Relaxed structures from a DFT study of gaseous InMe2Ph; name: dimethyl(phenyl)indium

They can include metastable forms and fragments. An ion may have rearranged or come apart. Learned potentials proposed many of the starting structures.

The neutral form of InMe2Ph (8 C, 11 H and 1 In atoms, singlet), relaxed in ωB97X-D3(BJ):
20
pbc="F F F"
In 1.471 0.558 0.458
C 2.854 1.087 -1.097
H 2.9 0.295 -1.861
H 3.87 1.262 -0.711
H 2.517 2.008 -1.6
C 1.857 0.742 2.563
H 1.313 1.611 2.967
H 1.501 -0.149 3.103
H 2.927 0.88 2.779
C -0.782 -0.323 -1.497
C -2.033 -0.804 -1.892
C -2.979 -1.159 -0.928
C -2.669 -1.03 0.428
C -1.416 -0.546 0.814
C -0.447 -0.183 -0.138
H -0.053 -0.051 -2.269
H -2.272 -0.904 -2.955
H -3.959 -1.536 -1.233
H -3.408 -1.306 1.187
H -1.192 -0.452 1.883

The cation of InMe2Ph (8 C, 11 H and 1 In atoms, charge +1, doublet), relaxed in ωB97X-D3(BJ):
20
pbc="F F F"
In 0.928 1.161 0.602
C 2.574 1.948 -0.427
H 3.205 1.123 -0.787
H 3.164 2.604 0.228
H 2.216 2.523 -1.294
C -0.443 0.815 2.141
H -0.956 -0.142 1.982
H -1.185 1.627 2.153
H 0.081 0.798 3.108
C -1.217 0.217 -1.382
C -2.091 -0.667 -0.726
C -1.604 -1.847 -0.155
C -0.245 -2.175 -0.218
C 0.657 -1.318 -0.872
C 0.119 -0.153 -1.405
H -1.584 1.13 -1.861
H -3.158 -0.431 -0.678
H -2.299 -2.531 0.339
H 0.119 -3.107 0.223
H 1.717 -1.574 -0.973

The anion of InMe2Ph (8 C, 11 H and 1 In atoms, charge -1, doublet), relaxed in ωB97X-D3(BJ):
20
pbc="F F F"
In -0.734 -0.176 -1.772
C -1.684 -2.17 -1.548
H -2.583 -2.12 -0.91
H -0.969 -2.87 -1.077
H -1.984 -2.59 -2.523
C 1.177 -0.3 -2.896
H 1.666 0.685 -2.978
H 1.02 -0.686 -3.918
H 1.872 -0.984 -2.373
C 0.94 1.289 0.526
C 1.288 1.724 1.811
C 0.487 1.385 2.907
C -0.656 0.606 2.695
C -0.985 0.18 1.403
C -0.204 0.506 0.277
H 1.589 1.569 -0.314
H 2.189 2.33 1.961
H 0.751 1.722 3.915
H -1.294 0.33 3.544
H -1.888 -0.431 1.268
